Relaxed structures: P-3m1 SrMg2Sb2(0001) on Pm-3m BaSnO3(100)

5 cells of SrMg2Sb2(0001) on 6 of BaSnO3(100), with [1-100] along [010]; the film is strained by +5.0% and +1.0% in the plane and −1.7% along its normal. The learned potential PET-MAD placed the film on the substrate, for up to three pairs of terminations. DFT then relaxed up to 6 Å on each side of the interface, with the rest of the substrate held and the rest of the film rigid, and the same atoms of each slab alone.

The interface (30 Ba, 30 Mg, 90 O, 30 Sb, 30 Sn and 15 Sr atoms), relaxed in r2SCAN+rVV10:
225
Lattice="-8.2465 0 0 -4.1233 -12.3698 0 0 0 56" pbc="T T F"
O -10.311 -10.31 7.422
O -6.188 -10.31 7.422
O -6.188 -6.186 7.422
O -2.065 -6.186 7.422
O -6.188 -2.063 7.422
O -2.065 -2.063 7.422
Ba -8.245 -8.248 7.546
Ba -4.122 -8.248 7.546
Ba -8.245 -4.125 7.546
Ba -4.122 -4.125 7.546
Ba -8.245 -0.001 7.546
Ba -4.122 -0.001 7.546
Sn -10.309 -10.31 9.461
O -8.246 -10.31 9.482
Sn -6.186 -10.31 9.461
O -4.123 -10.31 9.482
O -10.308 -8.248 9.482
O -6.184 -8.248 9.482
O -8.246 -6.187 9.482
Sn -6.186 -6.187 9.461
O -4.123 -6.187 9.482
Sn -2.063 -6.187 9.461
O -6.184 -4.125 9.482
O -2.061 -4.125 9.482
O -8.246 -2.063 9.482
Sn -6.186 -2.064 9.461
O -4.123 -2.063 9.482
Sn -2.063 -2.064 9.461
O -6.184 -0.002 9.482
O -2.061 -0.002 9.482
O -10.309 -10.308 11.531
O -6.186 -10.308 11.531
O -6.186 -6.185 11.531
O -2.063 -6.185 11.531
O -6.186 -2.061 11.531
O -2.063 -2.061 11.531
Ba -8.249 -8.249 11.56
Ba -4.126 -8.249 11.56
Ba -8.249 -4.126 11.56
Ba -4.126 -4.126 11.56
Ba -4.126 -0.003 11.56
Ba -0.003 -0.003 11.56
Sn -10.308 -10.308 13.595
O -8.246 -10.308 13.595
Sn -6.185 -10.308 13.595
O -4.123 -10.308 13.595
O -10.308 -8.246 13.595
O -6.185 -8.246 13.595
O -8.246 -6.185 13.595
Sn -6.185 -6.185 13.595
O -4.123 -6.185 13.595
Sn -2.062 -6.185 13.595
O -6.185 -4.123 13.595
O -2.062 -4.123 13.595
O -8.246 -2.062 13.595
Sn -6.185 -2.062 13.595
O -4.123 -2.062 13.595
Sn -2.062 -2.062 13.595
O -6.185 0 13.595
O -2.062 0 13.595
O -10.308 -10.308 15.656
O -6.185 -10.308 15.656
Ba -8.246 -8.246 15.656
Ba -4.123 -8.246 15.656
O -6.185 -6.185 15.656
O -2.062 -6.185 15.656
Ba -8.246 -4.123 15.656
Ba -4.123 -4.123 15.656
O -6.185 -2.062 15.656
O -2.062 -2.062 15.656
Ba -4.123 0 15.656
Ba 0 0 15.656
Sn -10.308 -10.308 17.718
O -8.246 -10.308 17.718
Sn -6.185 -10.308 17.718
O -4.123 -10.308 17.718
O -10.308 -8.246 17.718
O -6.185 -8.246 17.718
O -8.246 -6.185 17.718
Sn -6.185 -6.185 17.718
O -4.123 -6.185 17.718
Sn -2.062 -6.185 17.718
O -6.185 -4.123 17.718
O -2.062 -4.123 17.718
O -8.246 -2.062 17.718
Sn -6.185 -2.062 17.718
O -4.123 -2.062 17.718
Sn -2.062 -2.062 17.718
O -6.185 0 17.718
O -2.062 0 17.718
O -10.308 -10.308 19.78
O -6.185 -10.308 19.78
Ba -8.246 -8.246 19.78
Ba -4.123 -8.246 19.78
O -6.185 -6.185 19.78
O -2.062 -6.185 19.78
Ba -8.246 -4.123 19.78
Ba -4.123 -4.123 19.78
O -6.185 -2.062 19.78
O -2.062 -2.062 19.78
Ba -4.123 0 19.78
Ba 0 0 19.78
O -4.138 -10.355 21.833
Sn -10.305 -10.308 21.846
O -8.232 -10.291 21.831
Sn -6.189 -10.304 21.845
O -10.34 -8.245 21.773
Sn -6.187 -6.179 21.847
O -4.125 -6.152 21.827
O -6.232 -4.132 21.781
O -2.005 -4.143 21.848
Sn -6.189 -2.07 21.835
O -4.107 -2.108 21.842
Sn -2.053 -2.083 21.843
O -8.255 -2.03 21.832
O -6.159 -0.006 21.846
O -2.101 -0.011 21.833
O -6.144 -8.242 21.854
Sn -10.306 -6.204 21.855
O -8.245 -6.228 21.862
Ba -4.215 -12.364 23.799
Ba -4.115 -8.241 23.822
Ba -4.105 -4.148 23.788
Ba -4.093 -0.008 23.834
O -10.292 -10.152 23.869
Ba -8.231 -8.234 23.866
O -6.178 -6.12 23.942
Ba -8.244 -4.19 23.895
O -6.186 -2.209 23.861
O -6.181 -10.301 23.967
O -2.096 -6.25 23.958
O -2.006 -2.13 23.96
O -10.474 -12.357 25.303
O -5.683 -3.979 25.917
Sn -6.164 -1.901 25.902
Sn -10.3 -10.446 25.973
O -4.068 -9.874 26.016
O -9.771 -8.462 26.018
O -4.175 -6.654 26.021
O -8.271 -6.194 25.957
O -2.544 -4.223 26.007
Sn -1.96 -2.151 26.048
O -1.963 -0.077 25.984
O -8.244 -10.828 26.088
Sn -6.143 -10.373 26.067
O -6.417 -8.197 26.136
Sn -2.097 -6.27 26.122
Sn -6.201 -6.026 26.059
O -8.159 -2.537 26.094
O -4.094 -1.803 26.156
Mg -4.441 -8.284 27.235
Mg -8.169 -8.075 27.249
Mg -4.132 -3.837 27.231
Mg -3.691 -0.078 27.328
Mg -7.888 -2.932 28.06
Sb -6.351 -0.272 28.515
Sb -6.36 -9.96 28.878
Sb -10.506 -7.25 28.86
Sb -6.276 -5.154 28.853
Sb -2.224 -2.401 28.926
Sr -9.188 -9.992 30.525
Sr -0.825 -0.006 30.649
Sr -9.115 -5.028 30.743
Sr -4.976 -2.541 30.717
Sr -4.982 -7.502 30.771
Sb -3.618 -9.966 32.652
Sb -7.741 -7.492 32.652
Sb -3.618 -5.019 32.652
Sb -7.741 -2.545 32.652
Sb -3.618 -0.07 32.652
Mg -6.387 -9.967 33.51
Mg -10.511 -7.493 33.51
Mg -6.387 -5.019 33.51
Mg -2.264 -2.545 33.51
Mg -6.387 -0.071 33.51
Mg -3.603 -9.967 35.538
Mg -7.726 -7.493 35.538
Mg -3.603 -5.019 35.538
Mg -7.726 -2.545 35.538
Mg -3.603 -0.071 35.538
Sb -6.375 -9.967 36.397
Sb -10.498 -7.493 36.397
Sb -6.375 -5.019 36.397
Sb -2.251 -2.545 36.397
Sb -6.375 -0.071 36.397
Sr -9.119 -9.969 38.37
Sr -4.996 -7.495 38.37
Sr -9.119 -5.021 38.37
Sr -4.996 -2.547 38.37
Sr -0.873 -0.073 38.37
Sb -3.618 -9.966 40.341
Sb -7.741 -7.492 40.341
Sb -3.618 -5.019 40.341
Sb -7.741 -2.545 40.341
Sb -3.618 -0.07 40.341
Mg -6.387 -9.967 41.2
Mg -10.511 -7.493 41.2
Mg -6.387 -5.019 41.2
Mg -2.264 -2.545 41.2
Mg -6.387 -0.071 41.2
Mg -3.603 -9.967 43.227
Mg -7.726 -7.493 43.227
Mg -3.603 -5.019 43.227
Mg -7.726 -2.545 43.227
Mg -3.603 -0.071 43.227
Sb -6.375 -9.967 44.086
Sb -10.498 -7.493 44.086
Sb -6.375 -5.019 44.086
Sb -2.251 -2.545 44.086
Sb -6.375 -0.071 44.086
Sr -9.126 -9.968 46.031
Sr -5.003 -7.494 46.031
Sr -9.126 -5.02 46.031
Sr -5.003 -2.546 46.031
Sr -0.879 -0.072 46.031
Sb -3.614 -9.969 48.103
Sb -7.737 -7.495 48.103
Sb -3.614 -5.021 48.103
Sb -7.737 -2.547 48.103
Sb -3.614 -0.073 48.103
Mg -6.387 -9.966 48.584
Mg -10.51 -7.492 48.584
Mg -6.387 -5.018 48.584
Mg -2.264 -2.544 48.584
Mg -6.387 -0.07 48.584

The strained slab of P-3m1 SrMg2Sb2(0001) alone (30 Mg, 30 Sb and 15 Sr atoms), relaxed in r2SCAN+rVV10:
75
Lattice="-8.2465 0 0 -4.1233 -12.3698 0 0 0 33.6" pbc="T T F"
Mg -3.576 -10.137 6.588
Mg -7.698 -7.66 6.587
Mg -3.575 -5.19 6.588
Mg -7.697 -2.714 6.587
Mg -3.575 -0.239 6.59
Sb -6.345 -10.136 7.065
Sb -10.469 -7.662 7.064
Sb -6.345 -5.188 7.064
Sb -2.221 -2.714 7.064
Sb -6.346 -0.241 7.063
Sr -9.07 -10.14 9.138
Sr -4.947 -7.667 9.137
Sr -9.07 -5.192 9.134
Sr -4.945 -2.719 9.139
Sr -0.823 -0.244 9.137
Sb -3.579 -10.139 11.082
Sb -7.702 -7.665 11.082
Sb -3.579 -5.191 11.082
Sb -7.702 -2.717 11.082
Sb -3.579 -0.243 11.082
Mg -6.348 -10.139 11.94
Mg -10.472 -7.665 11.94
Mg -6.348 -5.192 11.94
Mg -2.225 -2.718 11.94
Mg -6.348 -0.244 11.94
Mg -3.564 -10.14 13.967
Mg -7.687 -7.666 13.967
Mg -3.564 -5.192 13.967
Mg -7.687 -2.718 13.967
Mg -3.564 -0.244 13.967
Sb -6.335 -10.139 14.827
Sb -10.459 -7.665 14.827
Sb -6.335 -5.191 14.827
Sb -2.212 -2.718 14.827
Sb -6.335 -0.244 14.827
Sr -9.08 -10.141 16.8
Sr -4.957 -7.667 16.8
Sr -9.08 -5.193 16.8
Sr -4.957 -2.719 16.8
Sr -0.833 -0.245 16.8
Sb -3.579 -10.139 18.771
Sb -7.702 -7.665 18.771
Sb -3.579 -5.191 18.771
Sb -7.702 -2.717 18.771
Sb -3.579 -0.243 18.771
Mg -6.348 -10.139 19.629
Mg -10.472 -7.665 19.629
Mg -6.348 -5.192 19.629
Mg -2.225 -2.718 19.629
Mg -6.348 -0.244 19.629
Mg -3.564 -10.14 21.656
Mg -7.687 -7.666 21.656
Mg -3.564 -5.192 21.656
Mg -7.687 -2.718 21.656
Mg -3.564 -0.244 21.656
Sb -6.335 -10.139 22.516
Sb -10.459 -7.665 22.516
Sb -6.335 -5.191 22.516
Sb -2.212 -2.718 22.516
Sb -6.335 -0.244 22.516
Sr -9.087 -10.14 24.461
Sr -4.963 -7.666 24.461
Sr -9.087 -5.192 24.461
Sr -4.963 -2.719 24.461
Sr -0.84 -0.244 24.461
Sb -3.575 -10.141 26.532
Sb -7.698 -7.667 26.532
Sb -3.575 -5.193 26.532
Sb -7.698 -2.719 26.532
Sb -3.575 -0.245 26.532
Mg -6.348 -10.138 27.013
Mg -10.471 -7.664 27.013
Mg -6.348 -5.19 27.013
Mg -2.225 -2.716 27.013
Mg -6.348 -0.242 27.013

The interface (30 Ba, 30 Mg, 90 O, 30 Sb, 30 Sn and 15 Sr atoms), relaxed in r2SCAN+rVV10:
225
Lattice="-8.2465 0 0 -4.1233 -12.3698 0 0 0 56" pbc="T T F"
Sn -10.31 -10.309 7.237
O -8.248 -10.311 7.218
Sn -6.187 -10.309 7.237
O -4.124 -10.311 7.218
O -10.306 -8.248 7.218
O -6.182 -8.248 7.218
O -8.248 -6.188 7.218
Sn -6.187 -6.186 7.237
O -4.124 -6.188 7.218
Sn -2.063 -6.186 7.237
O -6.182 -4.125 7.218
O -2.059 -4.125 7.218
O -8.248 -2.064 7.218
Sn -6.187 -2.063 7.237
O -4.124 -2.064 7.218
Sn -2.063 -2.063 7.237
O -6.182 -0.002 7.218
O -2.059 -0.002 7.218
Ba -8.248 -8.25 9.209
Ba -4.125 -8.25 9.209
Ba -8.248 -4.127 9.209
Ba -4.125 -4.127 9.209
Ba -4.125 -0.003 9.209
Ba -0.002 -0.003 9.209
O -10.308 -10.309 9.263
O -6.185 -10.309 9.263
O -6.185 -6.186 9.263
O -2.062 -6.186 9.263
O -6.185 -2.063 9.263
O -2.062 -2.063 9.263
Sn -10.307 -10.31 11.324
O -8.246 -10.309 11.319
Sn -6.184 -10.31 11.324
O -4.122 -10.309 11.319
O -10.306 -8.248 11.319
O -6.183 -8.248 11.319
Sn -10.307 -6.187 11.324
O -8.246 -6.185 11.319
Sn -6.184 -6.187 11.324
O -4.122 -6.185 11.319
O -6.183 -4.125 11.319
O -2.059 -4.125 11.319
O -8.246 -2.062 11.319
Sn -6.184 -2.063 11.324
O -4.122 -2.062 11.319
Sn -2.061 -2.063 11.324
O -6.183 -0.002 11.319
O -2.059 -0.002 11.319
O -10.308 -10.308 13.379
O -6.185 -10.308 13.379
Ba -8.246 -8.246 13.379
Ba -4.123 -8.246 13.379
O -6.185 -6.185 13.379
O -2.062 -6.185 13.379
Ba -8.246 -4.123 13.379
Ba -4.123 -4.123 13.379
O -6.185 -2.062 13.379
O -2.062 -2.062 13.379
Ba -4.123 0 13.379
Ba 0 0 13.379
Sn -10.308 -10.308 15.441
O -8.246 -10.308 15.441
Sn -6.185 -10.308 15.441
O -4.123 -10.308 15.441
O -10.308 -8.246 15.441
O -6.185 -8.246 15.441
O -8.246 -6.185 15.441
Sn -6.185 -6.185 15.441
O -4.123 -6.185 15.441
Sn -2.062 -6.185 15.441
O -6.185 -4.123 15.441
O -2.062 -4.123 15.441
O -8.246 -2.062 15.441
Sn -6.185 -2.062 15.441
O -4.123 -2.062 15.441
Sn -2.062 -2.062 15.441
O -6.185 0 15.441
O -2.062 0 15.441
O -10.308 -10.308 17.502
O -6.185 -10.308 17.502
Ba -8.246 -8.246 17.502
Ba -4.123 -8.246 17.502
O -6.185 -6.185 17.502
O -2.062 -6.185 17.502
Ba -8.246 -4.123 17.502
Ba -4.123 -4.123 17.502
O -6.185 -2.062 17.502
O -2.062 -2.062 17.502
Ba -4.123 0 17.502
Ba 0 0 17.502
Sn -10.308 -10.308 19.564
O -8.246 -10.308 19.564
Sn -6.185 -10.308 19.564
O -4.123 -10.308 19.564
O -10.308 -8.246 19.564
O -6.185 -8.246 19.564
O -8.246 -6.185 19.564
Sn -6.185 -6.185 19.564
O -4.123 -6.185 19.564
Sn -2.062 -6.185 19.564
O -6.185 -4.123 19.564
O -2.062 -4.123 19.564
O -8.246 -2.062 19.564
Sn -6.185 -2.062 19.564
O -4.123 -2.062 19.564
Sn -2.062 -2.062 19.564
O -6.185 0 19.564
O -2.062 0 19.564
O -10.338 -10.307 21.633
O -6.144 -10.309 21.612
Ba -8.253 -8.242 21.579
Ba -4.109 -8.239 21.6
O -6.172 -6.165 21.624
O -2.074 -6.195 21.648
Ba -8.246 -4.124 21.587
Ba -4.124 -4.121 21.585
O -6.207 -2.05 21.649
O -2.044 -2.079 21.625
Ba -8.233 -0.006 21.603
Ba -4.13 -0.004 21.579
O -8.261 -10.307 23.562
Sn -6.162 -10.308 23.635
O -6.151 -8.235 23.615
O -4.13 -2.048 23.644
O -2.027 -0.011 23.621
Sn -10.301 -10.307 23.707
O -4.083 -10.306 23.74
Sn -10.305 -6.188 23.727
O -8.248 -6.198 23.663
Sn -6.185 -6.205 23.682
O -4.12 -6.182 23.732
O -6.185 -4.138 23.684
O -2.053 -4.106 23.68
Sn -6.187 -2.052 23.728
Sn -2.064 -2.041 23.684
O -10.326 -8.239 23.762
O -8.246 -2.062 23.754
O -6.209 -0.002 23.765
Ba -8.199 -12.281 25.532
Ba -8.189 -8.329 25.537
Ba -4.127 -4.162 25.516
Ba -8.241 -4.081 25.541
O -6.218 -10.308 25.616
Ba -4.178 -12.247 25.792
O -10.185 -10.3 25.832
Ba -4.159 -8.36 25.755
O -6.249 -6.261 25.777
O -2.018 -6.057 25.816
O -6.128 -2.178 25.817
O -2.158 -1.995 25.774
Mg -6.404 -6.343 27.722
Mg -2.365 -1.943 27.713
Mg -10.166 -5.844 27.805
Mg -6.025 -2.36 27.811
Mg -10.031 -10.283 27.886
Sb -4.348 -10.227 28.877
Sb -8.529 -7.815 28.92
Sb -4.39 -4.936 28.902
Sb -8.518 -3.176 28.915
Sb -4.409 -0.348 28.917
Sr -7.075 -10.257 30.765
Sr -3.117 -7.809 30.833
Sr -7.253 -0.321 30.812
Sr -7.183 -5.326 31.03
Sr -3.053 -2.799 31.048
Sb -9.942 -10.249 32.883
Sb -5.819 -7.775 32.883
Sb -9.942 -5.301 32.883
Sb -5.819 -2.827 32.883
Sb -1.696 -0.353 32.883
Mg -4.465 -10.25 33.741
Mg -8.588 -7.776 33.741
Mg -4.465 -5.302 33.741
Mg -8.588 -2.828 33.741
Mg -4.465 -0.354 33.741
Mg -9.927 -10.25 35.768
Mg -5.804 -7.776 35.768
Mg -9.927 -5.302 35.768
Mg -5.804 -2.828 35.768
Mg -1.681 -0.354 35.768
Sb -4.452 -10.25 36.628
Sb -8.576 -7.776 36.628
Sb -4.452 -5.302 36.628
Sb -8.576 -2.828 36.628
Sb -4.452 -0.354 36.628
Sr -7.197 -10.251 38.601
Sr -3.074 -7.777 38.601
Sr -7.197 -5.303 38.601
Sr -3.074 -2.829 38.601
Sr -7.197 -0.355 38.601
Sb -9.942 -10.249 40.572
Sb -5.819 -7.775 40.572
Sb -9.942 -5.301 40.572
Sb -5.819 -2.827 40.572
Sb -1.696 -0.353 40.572
Mg -4.465 -10.25 41.43
Mg -8.588 -7.776 41.43
Mg -4.465 -5.302 41.43
Mg -8.588 -2.828 41.43
Mg -4.465 -0.354 41.43
Mg -9.927 -10.25 43.458
Mg -5.804 -7.776 43.458
Mg -9.927 -5.302 43.458
Mg -5.804 -2.828 43.458
Mg -1.681 -0.354 43.458
Sb -4.452 -10.25 44.317
Sb -8.576 -7.776 44.317
Sb -4.452 -5.302 44.317
Sb -8.576 -2.828 44.317
Sb -4.452 -0.354 44.317
Sr -7.204 -10.251 46.262
Sr -3.08 -7.777 46.262
Sr -7.204 -5.303 46.262
Sr -3.08 -2.829 46.262
Sr -7.204 -0.355 46.262
Sb -9.938 -10.252 48.333
Sb -5.815 -7.778 48.333
Sb -9.938 -5.304 48.333
Sb -5.815 -2.83 48.333
Sb -1.692 -0.356 48.333
Mg -4.465 -10.248 48.814
Mg -8.588 -7.775 48.814
Mg -4.465 -5.301 48.814
Mg -8.588 -2.826 48.814
Mg -4.465 -0.353 48.814
